Relaxed structures from a DFT study of these cases:
- RuO4 adsorbed on a full inhibitor layer of octylphosphonic acid (bound by OctPO3H2 + OH* → PC8H18O3* + H2O; 4.1 per nm²) on amorphous SiO2 with 4.1 OH per nm²
- RuO4 adsorbed on a full inhibitor layer of octylphosphonic acid (bound by OctPO3H2 + OH* → PC8H18O3* + H2O; 4.1 per nm²), less one molecule per cell, on amorphous SiO2 with 4.1 OH per nm²
- the reaction [C8H17O3P]H* + RuO4 → [C8H17O3P]ORuO2(OH)* at a full inhibitor layer of octylphosphonic acid (bound by OctPO3H2 + OH* → PC8H18O3* + H2O; 4.1 per nm²), less one molecule per cell, on amorphous SiO2 with 4.1 OH per nm²
- the reaction O-H* + RuO4 → O-RuO3(OH)* at a full inhibitor layer of octylphosphonic acid (bound by OctPO3H2 + OH* → PC8H18O3* + H2O; 4.1 per nm²), less one molecule per cell, on amorphous SiO2 with 4.1 OH per nm²

They can include metastable forms and reference structures, such as a clean host or a free molecule. Learned potentials proposed many of the starting structures, and made any amorphous part.

A slab (C40H97O74P5RuSi29), relaxed in r2SCAN+rVV10 with the first 34 atoms held:
246
Lattice="12.0481 0 0 -0.1842 12.0409 0 0 0 32.5" pbc="T T F"
H 6.495 8.504 6
H 1.397 2.37 6.221
H 5.891 4.253 6.189
H 11.44 11.547 6.236
O 0.269 11.591 6.618
O 0.771 2.226 6.933
O 8.161 3.645 7.092
H 10.633 4.226 7.212
Si 6.606 3.958 7.436
Si 6.571 8.685 7.449
Si 0.771 0.764 7.654
O 7.192 10.182 7.744
H 2.94 4.14 7.884
Si 9.444 3.98 8.027
O 5.941 2.668 8.148
O 7.549 7.546 8.092
O 5.076 8.57 8.086
O 2.237 0.405 8.21
O 6.488 5.182 8.481
O 9.145 0.083 8.704
O 11.695 0.874 8.784
O 9.067 5.368 8.81
O 3.884 10.753 8.875
O 9.703 2.679 8.951
Si 7.654 6.183 8.968
Si 7.948 10.878 9.001
Si 3.326 0.06 9.347
Si 10.2 1.178 9.301
Si 4.285 9.267 9.312
O 8.806 9.659 9.647
O 2.968 8.441 9.835
O 6.863 11.426 10.101
O 5.329 9.28 10.562
O 2.308 11.819 10.685
Si 2.999 4.289 9.325
O 2.96 5.881 9.477
O 4.472 1.168 9.665
Si 5.362 2.526 9.684
O 4.376 3.758 9.979
O 1.791 3.544 10.11
O 7.339 6.431 10.544
Si 2.831 7.025 10.578
O 10.28 1.078 10.909
O 6.477 2.647 10.889
Si 9.218 9.464 11.198
O 1.377 6.845 11.277
O 10.726 9.965 11.388
O 11.698 3.245 11.484
Si 1.266 3.301 11.626
O 4.128 7.02 11.567
O 8.999 7.97 11.741
Si 7.107 11.45 11.703
O 8.995 3.163 11.776
Si 10.416 2.364 11.9
Si 4.945 8.397 11.907
Si 7.654 7.086 11.99
Si 2.003 0.306 12.124
Si 7.564 2.452 12.091
O 8.252 10.402 12.082
O 7.812 0.856 12.153
O 1.951 1.935 12.211
O 0.314 11.834 12.271
O 6.392 8.007 12.505
O 1.63 4.592 12.555
Si 1.095 6.119 12.706
Si 11.441 10.597 12.684
O 5.853 11.076 12.663
O 3.896 9.212 12.844
O 7.92 6.07 13.204
O 11.603 6.149 13.248
O 0.253 9.356 13.259
O 2.709 11.604 13.268
O 10.701 1.875 13.402
O 7.249 2.805 13.674
O 1.857 7.139 13.734
O 10.367 11.247 13.71
Si 3.282 10.239 13.938
Si 1.071 8.45 14.319
Si 5.884 11.15 14.292
Si 10.388 0.665 14.422
O 4.092 4.673 14.398
O 6.254 0.637 14.665
H 3.184 4.414 14.691
Si 11.065 6.564 14.744
Si 7.905 6.361 14.837
O 9.537 6.96 14.802
O 7.097 10.177 14.814
O 8.848 0.916 14.889
Si 7.439 1.703 14.872
O 6.189 5.903 14.873
O 2.202 9.463 14.88
O 4.506 10.626 14.916
H 9.844 9.415 15.134
H 3.903 7.498 15.345
O -0.052 7.812 15.308
O 1.554 4.154 15.431
P 4.919 5.37 15.536
O 7.426 7.832 15.614
O 11.396 0.632 15.671
O 11.331 5.313 15.768
O 8.307 5.145 15.907
H 9.251 10.889 15.873
P 7.686 9.299 15.96
C 9.377 9.817 16.031
H 11.608 1.482 16.103
C 3.938 6.747 16.137
H 2.916 6.367 16.25
O 7.194 2.234 16.409
P 0.429 4.392 16.356
O 5.188 4.408 16.679
O 11.676 3.099 16.755
H 11.266 9.972 16.919
H 4.854 2.829 17.042
H 10.727 3.335 17.12
H 5.436 7.797 17.242
H 3.106 9.003 17.325
O 6.941 9.587 17.275
C 10.275 9.657 17.255
O 4.905 1.88 17.352
P 8.57 4.918 17.433
C 4.471 7.33 17.44
H 6.702 10.592 17.41
O 6.348 11.981 17.383
P 6.389 1.414 17.526
H 6.36 4.677 17.512
O 9.415 3.707 17.645
H 10.233 6.577 17.589
H 10.376 8.615 17.553
H 1.138 6.213 17.725
H 3.005 4.586 17.8
C 0.932 5.151 17.902
O 7.172 4.887 18.121
H 4.664 6.517 18.145
H 8.67 7.196 18.14
C 3.542 8.355 18.092
H 9.574 11.514 18.07
C 9.351 6.34 18.188
H 0.549 11.259 18.16
C 9.859 10.522 18.438
H 1.984 3.361 18.503
C 2.16 4.442 18.478
H 0.084 5.096 18.592
H 2.702 7.826 18.562
H 4.793 10.028 18.604
H 9.034 1.636 18.683
H 11.921 0.561 18.884
H 8.964 10.102 18.912
H 2.976 0.27 19.034
C 6.945 1.955 19.127
C 4.261 9.229 19.129
C 0.072 11.595 19.088
H 6.848 3.04 19.168
H 11.448 7.376 19.355
H 5.95 7.922 19.355
C 8.354 1.519 19.53
C 10.971 10.67 19.473
H 4.664 4.773 19.55
C 9.785 6.061 19.633
H 10.295 5.093 19.671
H 11.389 9.685 19.698
H 8.347 0.459 19.803
H 6.199 1.542 19.816
H 2.084 1.558 19.817
H 3.518 9.73 19.761
C 2.547 4.927 19.87
H 2.542 6.025 19.896
C 2.462 0.54 19.964
C 5.261 8.476 20
C 10.716 7.153 20.142
H 10.959 2.239 20.187
H 3.943 3.33 20.228
C 1.104 11.644 20.207
C 3.925 4.425 20.282
H 8.905 5.968 20.28
H 10.149 8.077 20.291
H 6.428 10.252 20.319
H 8.787 3.418 20.423
H 1.484 10.629 20.384
H 10.539 11.03 20.414
H 1.797 4.601 20.602
H 4.745 7.721 20.607
H 7.919 8.305 20.561
C 8.875 2.359 20.69
H 1.083 8.068 20.846
C 6.104 9.375 20.895
H 4.267 1.227 20.974
C 3.446 0.523 21.127
C 10.317 2.048 21.058
H 0.604 11.94 21.138
H 10.415 0.977 21.277
H 6.456 4.905 21.264
H -0.053 5.846 21.267
H 3.698 11.568 21.254
C 11.488 6.809 21.408
C 7.338 8.652 21.425
H 8.233 2.213 21.567
C 4.346 4.878 21.672
H 4.249 5.969 21.744
C 0.478 7.874 21.744
H 5.504 9.757 21.733
H 0.865 2.542 21.793
H 8.492 10.445 21.82
H 5.88 3.393 21.938
O 6.6 0.392 21.992
H 10.784 3.919 22.016
C 5.775 4.485 22.016
H 7.03 7.746 21.962
H -0.032 8.817 21.97
H 2.948 0.789 22.064
C 10.827 2.848 22.249
H 3.068 8.702 22.225
H 10.8 6.67 22.253
C 8.221 9.51 22.32
H 3.659 4.467 22.421
H 1.886 6.532 22.638
H 9.147 8.995 22.589
C 0.195 2.468 22.661
C 1.415 7.491 22.882
H 1.329 10.355 22.945
H 0.209 1.411 22.959
H 8.335 4.97 22.99
H 10.154 2.698 23.102
C 2.503 8.53 23.151
H 7.708 9.763 23.252
C 6.205 4.937 23.405
H 2.826 2.777 23.478
H 0.837 4.356 23.462
H 6.082 6.025 23.479
Ru 6.244 0.418 23.636
H 7.773 3.472 23.721
C 7.642 4.558 23.73
C 1.967 9.857 23.677
C 0.75 3.316 23.798
H 0.834 7.325 23.799
H 3.219 8.12 23.871
H 2.782 10.543 23.918
O 5.207 1.703 23.962
H 5.528 4.504 24.149
O 5.319 11.008 24.067
C 2.099 2.814 24.292
O 7.669 0.611 24.511
H 0.032 3.323 24.625
H 1.378 9.705 24.586
H 2.016 1.801 24.696
H 7.947 4.918 24.714
H 2.513 3.453 25.075

A slab (C40H97O74P5RuSi29), relaxed in r2SCAN+rVV10 with the first 34 atoms held:
246
Lattice="12.0481 0 0 -0.1842 12.0409 0 0 0 32.5" pbc="T T F"
H 6.495 8.504 6
H 1.397 2.37 6.221
H 5.891 4.253 6.189
H 11.44 11.547 6.236
O 0.269 11.591 6.618
O 0.771 2.226 6.933
O 8.161 3.645 7.092
H 10.633 4.226 7.212
Si 6.606 3.958 7.436
Si 6.571 8.685 7.449
Si 0.771 0.764 7.654
O 7.192 10.182 7.744
H 2.94 4.14 7.884
Si 9.444 3.98 8.027
O 5.941 2.668 8.148
O 7.549 7.546 8.092
O 5.076 8.57 8.086
O 2.237 0.405 8.21
O 6.488 5.182 8.481
O 9.145 0.083 8.704
O 11.695 0.874 8.784
O 9.067 5.368 8.81
O 3.884 10.753 8.875
O 9.703 2.679 8.951
Si 7.654 6.183 8.968
Si 7.948 10.878 9.001
Si 3.326 0.06 9.347
Si 10.2 1.178 9.301
Si 4.285 9.267 9.312
O 8.806 9.659 9.647
O 2.968 8.441 9.835
O 6.863 11.426 10.101
O 5.329 9.28 10.562
O 2.308 11.819 10.685
Si 2.995 4.288 9.328
O 2.938 5.878 9.494
O 4.472 1.169 9.666
Si 5.364 2.527 9.688
O 4.377 3.762 9.978
O 1.791 3.534 10.113
O 7.334 6.43 10.542
Si 2.828 7.03 10.59
O 10.276 1.069 10.904
O 6.473 2.643 10.906
Si 9.216 9.464 11.2
O 1.387 6.865 11.318
O 10.725 9.955 11.402
O 11.694 3.239 11.49
Si 1.262 3.299 11.629
O 4.132 7.022 11.569
O 8.997 7.968 11.735
Si 7.112 11.456 11.698
O 8.998 3.162 11.777
Si 10.414 2.351 11.897
Si 4.949 8.398 11.909
Si 7.655 7.083 11.986
Si 1.992 0.303 12.123
Si 7.571 2.448 12.102
O 8.25 10.403 12.082
O 7.828 0.855 12.156
O 1.945 1.932 12.215
O 0.299 11.837 12.27
O 6.395 8.003 12.506
O 1.619 4.593 12.555
O 5.84 11.106 12.644
Si 1.102 6.123 12.74
Si 11.462 10.572 12.693
O 3.908 9.216 12.852
O 7.928 6.06 13.191
O 0.339 9.352 13.206
O 11.606 6.172 13.275
O 2.697 11.6 13.267
O 10.692 1.827 13.383
O 7.288 2.782 13.699
O 1.866 7.122 13.79
O 10.402 11.173 13.771
Si 3.287 10.245 13.942
Si 1.095 8.463 14.327
Si 5.893 11.149 14.269
Si 10.43 0.624 14.426
O 4.059 4.721 14.404
O 6.31 0.613 14.699
H 3.144 4.49 14.702
O 7.093 10.133 14.744
Si 7.911 6.345 14.822
Si 11.054 6.63 14.752
O 9.52 7.007 14.793
O 8.898 0.881 14.92
Si 7.496 1.679 14.894
O 6.217 5.822 14.871
O 2.227 9.465 14.903
O 4.513 10.654 14.909
O -0.081 7.898 15.298
O 1.542 4.27 15.39
O 11.496 0.659 15.62
P 4.946 5.314 15.552
H 4.171 7.552 15.585
O 7.385 7.799 15.593
H 9.874 9.563 15.6
O 11.334 5.42 15.822
O 8.357 5.131 15.88
H 11.678 1.529 16.024
P 7.546 9.271 15.963
H 8.996 10.966 16.185
P 0.421 4.448 16.334
H 3.004 6.442 16.281
C 4.067 6.705 16.27
O 7.259 2.207 16.44
C 9.163 9.897 16.357
O 11.666 3.136 16.639
O 5.207 4.279 16.633
H 4.849 2.658 16.928
H 10.725 3.358 17.048
O 4.935 1.71 17.226
O 6.594 9.504 17.15
P 8.59 4.913 17.411
H 6.492 10.512 17.369
P 6.435 1.365 17.524
H 6.384 4.573 17.465
H 3.991 9.128 17.476
H 11.399 11.015 17.458
O 6.537 11.949 17.454
O 9.478 3.736 17.64
H 10.155 6.665 17.559
H 5.646 7.218 17.646
C 4.563 7.066 17.668
H 2.902 4.209 17.777
H 1.287 6.105 17.828
C 9.698 9.727 17.783
C 0.943 5.07 17.934
H 10.278 8.809 17.853
O 7.186 4.815 18.076
H 8.562 7.189 18.114
H 9.985 11.837 18.069
C 9.293 6.378 18.164
C 3.909 8.327 18.219
C 10.575 10.917 18.17
H 4.391 6.222 18.346
H 2.833 8.158 18.372
H 1.709 3.124 18.453
C 2.054 4.164 18.467
H 8.87 9.643 18.497
H 0.074 5.074 18.599
H 8.927 2.112 19.028
C 6.775 1.987 19.157
H 6.508 3.043 19.164
H 4.018 10.842 19.224
H 11.478 7.345 19.282
H 0.885 0.178 19.411
H 4.51 3.797 19.415
H 5.642 8.861 19.352
C 4.561 8.779 19.517
C 9.745 6.125 19.609
C 11.118 10.822 19.587
H 10.206 5.133 19.669
H 11.776 9.95 19.678
H 6.023 1.472 19.77
C 8.171 1.81 19.755
H 11.408 0.908 19.884
C 2.548 4.496 19.868
H 2.816 5.558 19.931
C -0.001 0.03 20.041
H 8.348 0.759 20.007
C 4.04 10.11 20.041
H 3.449 2.57 20.065
C 10.749 7.17 20.085
C 3.751 3.617 20.186
H 10.246 8.13 20.242
H 8.874 6.096 20.273
H 4.435 8.006 20.287
H 10.281 10.646 20.276
H 3.002 9.998 20.381
H 1.751 4.327 20.605
H 7.977 3.71 20.715
H 5.785 5.273 20.826
H 1.277 7.769 20.769
H 5.888 10.906 20.784
H 10.393 3.087 20.901
C 8.28 2.692 20.996
O 7.92 9.085 21.038
H 4.346 0.634 21.125
H 11.911 5.758 21.209
C 4.893 10.655 21.18
C 11.512 6.772 21.34
H 2.028 1.379 21.406
C 0.23 12.006 21.506
C 9.653 2.76 21.645
C 4.385 3.817 21.555
C 0.611 7.727 21.642
H 7.547 2.359 21.743
H 5.101 3.006 21.734
C 5.123 5.143 21.694
H 4.414 5.98 21.662
H 0.881 11.137 21.665
H 0.476 2.089 21.798
H 0.214 8.741 21.773
H 5.049 9.865 21.929
C 4.291 11.872 21.862
C 1.118 1.224 21.996
H 9.965 1.76 21.97
H 11.385 11.831 22.124
H 7.451 6.595 22.215
H 10.83 6.726 22.198
H 3.265 8.24 22.233
O 8.586 11.502 22.181
H 3.283 11.615 22.201
H 3.622 3.726 22.341
H 9.381 4.72 22.488
Ru 8.402 9.85 22.46
H 6.312 0.607 22.719
C 9.661 3.716 22.834
H 1.79 6.315 22.761
H 11.789 4.067 22.879
C 1.423 7.346 22.871
C 5.302 0.331 23.038
H 6.632 4.379 23.015
C 5.95 5.235 22.969
C 6.745 6.529 23.049
H 6.081 7.395 22.987
O 9.87 9.202 22.968
C 2.606 8.276 23.108
H 2.244 9.31 23.169
C 1.467 1.173 23.477
H 4.851 1.208 23.507
H 8.877 3.413 23.539
C 10.988 3.783 23.575
H 2.144 0.345 23.697
O 7.241 9.618 23.655
H 1.948 2.095 23.812
H 5.291 5.147 23.84
H 0.772 7.346 23.754
H 5.215 11.595 23.801
H 11.245 2.783 23.938
H 7.313 6.607 23.979
H 0.57 1.029 24.085
H 3.773 6.907 24.315
H 10.772 5.764 24.383
C 3.397 7.932 24.362
H 4.255 8.595 24.495
C 10.985 4.753 24.749
H 1.089 5.001 24.854
H 2.771 8.012 25.254
H 10.163 4.496 25.427
C 0.255 4.746 25.512
H 0.456 3.756 25.93
H 0.251 5.462 26.336

A slab (C40H97O70P5Si29), relaxed in r2SCAN+rVV10 with the first 34 atoms held:
241
Lattice="12.0481 0 0 -0.1842 12.0409 0 0 0 35" pbc="T T F"
H 6.495 8.504 6
H 1.397 2.37 6.221
H 5.891 4.253 6.189
H 11.44 11.547 6.236
O 0.269 11.591 6.618
O 0.771 2.226 6.933
O 8.161 3.645 7.092
H 10.633 4.226 7.212
Si 6.606 3.958 7.436
Si 6.571 8.685 7.449
Si 0.771 0.764 7.654
O 7.192 10.182 7.743
H 2.94 4.14 7.884
Si 9.444 3.98 8.027
O 5.941 2.668 8.147
O 7.549 7.546 8.092
O 5.076 8.57 8.086
O 2.237 0.405 8.21
O 6.488 5.182 8.481
O 9.145 0.083 8.704
O 11.695 0.874 8.784
O 9.067 5.368 8.81
O 3.884 10.753 8.875
O 9.703 2.679 8.951
Si 7.654 6.183 8.968
Si 7.948 10.878 9.001
Si 3.326 0.06 9.346
Si 10.2 1.178 9.301
Si 4.285 9.267 9.312
O 8.806 9.659 9.647
O 2.968 8.441 9.835
O 6.863 11.426 10.101
O 5.329 9.28 10.562
O 2.308 11.819 10.685
Si 2.995 4.287 9.329
O 2.938 5.878 9.493
O 4.472 1.17 9.666
Si 5.364 2.527 9.688
O 4.377 3.762 9.978
O 1.792 3.534 10.115
O 7.335 6.429 10.542
Si 2.828 7.029 10.589
O 10.277 1.069 10.904
O 6.474 2.643 10.905
Si 9.217 9.465 11.2
O 1.387 6.863 11.317
O 10.725 9.957 11.405
O 11.694 3.238 11.492
Si 1.263 3.298 11.63
O 4.133 7.02 11.567
O 8.998 7.969 11.734
Si 7.112 11.456 11.697
O 8.999 3.161 11.779
Si 10.415 2.349 11.899
Si 4.95 8.396 11.908
Si 7.657 7.083 11.986
Si 1.993 0.3 12.125
Si 7.571 2.448 12.103
O 8.25 10.403 12.082
O 7.828 0.854 12.156
O 1.944 1.93 12.216
O 0.301 11.832 12.276
O 6.396 8.001 12.505
O 1.621 4.591 12.558
O 5.839 11.105 12.64
Si 1.103 6.121 12.739
Si 11.46 10.57 12.699
O 3.908 9.212 12.852
O 7.935 6.061 13.19
O 0.332 9.346 13.213
O 11.609 6.168 13.277
O 2.701 11.598 13.267
O 10.695 1.825 13.385
O 7.285 2.781 13.699
O 1.868 7.121 13.787
O 10.401 11.173 13.777
Si 3.288 10.242 13.942
Si 1.096 8.459 14.33
Si 5.894 11.145 14.265
Si 10.43 0.624 14.43
O 4.072 4.704 14.39
O 6.312 0.609 14.697
H 3.158 4.472 14.689
O 7.096 10.128 14.735
Si 7.917 6.342 14.823
Si 11.061 6.62 14.758
O 9.527 7 14.801
O 8.898 0.885 14.922
Si 7.494 1.679 14.894
O 6.222 5.82 14.867
O 2.228 9.463 14.902
O 4.515 10.65 14.908
O -0.073 7.887 15.306
O 1.556 4.256 15.407
P 4.949 5.309 15.541
O 11.494 0.659 15.627
H 4.165 7.544 15.552
O 7.39 7.796 15.594
H 9.872 9.562 15.638
O 11.343 5.404 15.821
O 8.361 5.122 15.876
H 11.679 1.527 16.035
P 7.537 9.27 15.962
H 2.998 6.434 16.248
C 4.059 6.701 16.242
H 8.983 10.97 16.192
P 0.434 4.444 16.348
O 7.251 2.206 16.438
C 9.147 9.903 16.377
O 5.206 4.283 16.63
O 11.684 3.132 16.67
H 4.838 2.661 16.916
H 10.739 3.351 17.068
O 6.568 9.505 17.135
O 4.92 1.711 17.209
P 8.594 4.906 17.407
H 3.978 9.132 17.446
H 6.468 10.512 17.357
P 6.418 1.368 17.519
H 6.387 4.581 17.46
H 11.354 11.034 17.498
O 6.521 11.951 17.458
O 9.471 3.721 17.641
H 10.17 6.653 17.561
C 4.547 7.07 17.64
H 5.63 7.225 17.621
H 2.917 4.244 17.798
H 1.284 6.13 17.815
C 9.655 9.747 17.816
C 0.953 5.093 17.939
H 10.233 8.828 17.904
O 7.187 4.825 18.07
H 8.575 7.179 18.106
H 9.935 11.858 18.096
C 9.304 6.367 18.161
C 3.89 8.33 18.186
C 10.525 10.939 18.206
H 4.377 6.228 18.319
H 2.813 8.163 18.331
H 1.739 3.17 18.518
C 2.074 4.214 18.495
H 8.814 9.67 18.514
H 0.082 5.102 18.604
H 8.905 2.062 19.039
C 6.747 2.001 19.149
H 6.497 3.061 19.14
H 4.082 10.856 19.175
H 11.45 7.377 19.314
H 5.621 8.815 19.339
H 0.85 0.178 19.375
H 4.551 3.945 19.428
C 4.536 8.774 19.49
C 9.746 6.112 19.608
C 11.067 10.853 19.625
H 10.234 5.133 19.662
H 11.707 9.969 19.723
H 5.981 1.507 19.759
C 8.133 1.808 19.766
H 11.408 0.939 19.901
C 2.574 4.6 19.882
H 2.809 5.672 19.909
C 12.036 0.051 20.041
C 4.063 10.128 19.997
H 8.276 0.762 20.055
H 3.538 2.711 20.139
C 10.713 7.181 20.104
C 3.808 3.77 20.216
H 8.869 6.049 20.261
H 4.372 8.014 20.264
H 10.183 8.127 20.257
H 3.015 10.062 20.323
H 10.233 10.707 20.327
H 1.79 4.432 20.632
H 8.02 3.751 20.651
H 5.763 5.536 20.746
H 1.205 7.853 20.812
H 5.94 10.827 20.772
H 10.386 3.027 20.926
H 4.444 0.643 21.035
C 8.257 2.73 20.977
C 4.923 10.642 21.144
H 11.891 5.795 21.245
H 2.065 1.415 21.333
C 11.467 6.8 21.37
C 0.277 12.034 21.489
C 4.456 4.041 21.567
C 5.148 5.398 21.647
H 4.403 6.203 21.632
H 0.943 11.171 21.623
H 7.488 2.467 21.714
C 9.617 2.74 21.656
C 0.542 7.779 21.686
H 0.52 2.119 21.76
H 5.202 3.261 21.759
H 0.122 8.782 21.832
C 4.374 11.9 21.795
C 1.172 1.26 21.948
H 5.018 9.859 21.909
H 9.878 1.729 21.993
H 7.393 7.018 22.044
H 11.461 11.853 22.143
H 10.775 6.737 22.218
H 3.362 11.69 22.154
H 3.177 8.372 22.284
H 3.71 3.952 22.369
H 9.388 4.708 22.492
H 6.431 0.596 22.599
C 9.65 3.701 22.841
H 1.771 6.384 22.769
C 5.418 0.366 22.942
H 11.779 4.029 22.865
H 6.766 4.745 22.896
C 6.029 5.556 22.879
C 6.744 6.899 22.916
C 1.37 7.398 22.904
H 6.027 7.725 22.902
C 2.521 8.362 23.162
H 2.124 9.381 23.253
C 1.558 1.226 23.421
H 5.004 1.271 23.393
H 2.26 0.415 23.631
H 8.864 3.416 23.553
C 10.985 3.744 23.567
H 2.025 2.161 23.739
H 5.319 11.651 23.727
H 5.421 5.432 23.782
H 7.361 7.007 23.811
H 0.723 7.354 23.79
H 11.238 2.735 23.913
H 0.68 1.064 24.05
H 3.733 6.997 24.328
H 10.784 5.712 24.408
C 3.325 8.008 24.404
H 4.161 8.694 24.555
C 11.009 4.697 24.755
H 1.113 4.953 24.808
H 2.698 8.043 25.299
H 10.205 4.429 25.449
C 0.298 4.684 25.484
H 0.514 3.689 25.881
H 0.312 5.387 26.318

A slab (C40H97O70P5Si29), relaxed in r2SCAN+rVV10 with the first 34 atoms held:
241
Lattice="12.0481 0 0 -0.1842 12.0409 0 0 0 35" pbc="T T F"
H 6.495 8.504 6
H 1.397 2.37 6.221
H 5.891 4.253 6.189
H 11.44 11.547 6.236
O 0.269 11.591 6.618
O 0.771 2.226 6.933
O 8.161 3.645 7.092
H 10.633 4.226 7.212
Si 6.606 3.958 7.436
Si 6.571 8.685 7.449
Si 0.771 0.764 7.654
O 7.192 10.182 7.743
H 2.94 4.14 7.884
Si 9.444 3.98 8.027
O 5.941 2.668 8.147
O 7.549 7.546 8.092
O 5.076 8.57 8.086
O 2.237 0.405 8.21
O 6.488 5.182 8.481
O 9.145 0.083 8.704
O 11.695 0.874 8.784
O 9.067 5.368 8.81
O 3.884 10.753 8.875
O 9.703 2.679 8.951
Si 7.654 6.183 8.968
Si 7.948 10.878 9.001
Si 3.326 0.06 9.346
Si 10.2 1.178 9.301
Si 4.285 9.267 9.312
O 8.806 9.659 9.647
O 2.968 8.441 9.835
O 6.863 11.426 10.101
O 5.329 9.28 10.562
O 2.308 11.819 10.685
Si 2.983 4.285 9.328
O 2.921 5.877 9.487
O 4.471 1.171 9.667
Si 5.358 2.531 9.684
O 4.367 3.762 9.976
O 1.782 3.529 10.118
O 7.351 6.427 10.547
Si 2.827 7.027 10.586
O 10.281 1.069 10.909
O 6.475 2.662 10.892
Si 9.227 9.479 11.199
O 1.39 6.859 11.323
O 10.732 9.982 11.41
O 11.706 3.218 11.538
O 4.144 7.008 11.549
Si 1.276 3.292 11.643
O 9.01 7.984 11.733
Si 7.11 11.46 11.694
O 9.004 3.161 11.771
Si 10.412 2.34 11.919
Si 4.955 8.385 11.9
Si 7.675 7.089 11.988
Si 2.01 0.297 12.132
Si 7.566 2.466 12.091
O 8.26 10.421 12.078
O 7.802 0.868 12.156
O 1.969 1.927 12.223
O 0.317 11.838 12.32
O 6.403 7.998 12.499
O 1.646 4.59 12.558
O 5.836 11.074 12.618
Si 11.445 10.591 12.721
Si 1.125 6.118 12.751
O 3.897 9.191 12.835
O 7.978 6.09 13.207
O 11.64 6.144 13.319
O 0.286 9.352 13.261
O 2.734 11.593 13.262
O 10.645 1.825 13.422
O 7.275 2.834 13.679
O 1.89 7.141 13.776
O 10.361 11.197 13.774
Si 3.304 10.226 13.93
Si 5.876 11.194 14.24
Si 1.105 8.463 14.336
O 4.046 4.921 14.428
Si 10.329 0.627 14.459
O 6.17 0.701 14.556
H 3.143 4.66 14.748
Si 7.943 6.429 14.833
Si 11.094 6.612 14.795
O 9.57 7.027 14.808
O 7.178 10.334 14.754
O 8.779 0.873 14.905
Si 7.392 1.7 14.856
O 6.263 5.882 14.862
O 2.235 9.472 14.898
O 4.546 10.597 14.893
O -0.021 7.862 15.341
O 1.609 4.369 15.398
O 7.387 7.931 15.443
H 9.89 9.458 15.367
P 4.978 5.452 15.563
O 11.318 0.636 15.724
H 4.318 7.742 15.675
O 11.351 5.402 15.879
P 7.619 9.371 15.891
O 8.339 5.36 16.047
H 11.618 1.494 16.072
C 9.313 9.732 16.248
C 4.207 6.88 16.34
O 7.072 2.17 16.401
P 0.501 4.485 16.367
H 3.133 6.67 16.407
H 9.378 10.819 16.358
O 5.2 4.398 16.632
O 11.817 3.14 16.69
H 10.799 3.287 16.923
H 4.804 2.915 17.054
O 6.732 9.603 17.121
O 9.421 3.441 17.204
H 6.425 10.602 17.25
O 6.012 11.933 17.221
O 4.796 1.981 17.424
P 8.615 4.683 17.41
H 10.914 8.897 17.382
P 6.224 1.358 17.483
H 6.409 4.463 17.464
C 9.841 9.046 17.515
H 5.876 7.346 17.613
H 9.403 8.052 17.611
C 4.804 7.154 17.718
H 1.287 6.214 17.809
H 4.022 9.166 17.767
H 3.096 4.522 17.889
C 1.033 5.156 17.944
O 7.228 4.495 18.093
H 10.341 6.173 18.169
H 4.715 6.247 18.321
H 1.998 3.296 18.479
C 2.216 4.369 18.518
C 4.155 8.324 18.454
H 8.984 1.833 18.594
H 0.182 5.112 18.629
C 9.445 5.732 18.612
H 9.998 10.872 18.584
H 8.461 0.177 18.825
H 3.148 8.025 18.774
C 9.572 9.879 18.761
H 8.77 6.543 18.9
H 8.493 10.018 18.878
C 6.915 1.642 19.11
C 8.369 1.189 19.226
H 5.838 9.355 19.289
H 6.796 2.69 19.385
H -0.071 8.362 19.423
H 10.399 4.018 19.493
H 0.065 10.094 19.642
C 4.978 8.79 19.66
H 6.264 1.048 19.763
C 9.808 4.875 19.832
H 6.035 6.934 19.921
H 4.653 4.391 20.024
C 2.528 4.76 19.957
H 2.684 5.845 20.022
H 10.697 0.164 20.065
C 11.665 9.189 20.074
C 10.146 9.326 20.061
H 10.89 1.892 20.183
H 3.668 2.965 20.288
H 8.893 4.454 20.265
H 9.686 8.359 20.293
H 4.389 9.489 20.263
C 3.743 4.034 20.525
H 11.465 6.101 20.463
C 5.509 7.667 20.543
H 1.652 4.54 20.584
C 10.424 1.03 20.677
C 8.91 1.208 20.653
H 1.966 7.953 20.843
C 10.586 5.618 20.909
H 9.849 9.999 20.876
H 4.679 7.123 21.013
H 2.151 9.684 21.006
H 8.648 2.156 21.139
H 7.242 8.789 21.139
H 8.43 0.418 21.246
H 9.977 6.425 21.329
H 0.611 12.028 21.297
C 1.697 8.805 21.479
C 0.183 8.97 21.472
H 0.91 1.7 21.633
H 11.561 3.825 21.577
H 7.669 6.367 21.568
C 6.483 8.149 21.61
H 11.764 8.088 21.926
C 0.499 0.758 22.021
C 3.875 4.202 22.034
C 11.037 4.681 22.022
C 11.027 0.852 22.062
H -0.095 9.82 22.108
H 5.066 2.435 22.241
H 6.001 3.917 22.283
H 3.927 5.27 22.28
C 7.176 6.995 22.321
H 5.967 8.782 22.343
H 2.955 3.83 22.508
H 10.157 4.264 22.526
H 0.768 5.771 22.524
H 10.433 11.984 22.523
C 5.066 3.459 22.632
H 2.809 11.689 22.576
H 10.729 1.683 22.713
H 6.417 6.359 22.788
H 3.37 8.505 22.838
H 8.965 8.066 22.912
C 2.282 8.606 22.87
H 3.054 1.368 22.951
C 11.949 5.343 23.044
C 2.659 0.407 23.289
H 1.878 7.705 23.34
C 1.139 0.449 23.367
C 8.19 7.441 23.364
H 11.424 6.185 23.508
H 2.046 9.451 23.522
H 0.845 3.507 23.607
H 0.573 11.531 23.735
H 8.684 6.589 23.836
H 0.825 1.2 24.1
C 0.393 4.371 24.109
C 5.05 3.405 24.161
H 7.712 8.028 24.152
H 3.113 0.18 24.255
H 5.781 2.668 24.506
H 4.07 3.033 24.484
H 2.269 5.336 24.505
H 4.654 5.524 24.5
H 6.354 5.074 24.628
H 11.583 3.981 24.672
C 5.335 4.74 24.839
C 1.41 4.971 25.077
H 0.542 6.953 25.333
H 1.794 4.178 25.727
H 5.23 4.662 25.923
C 0.852 6.099 25.937
H -0.019 5.763 26.505
H 1.597 6.457 26.65
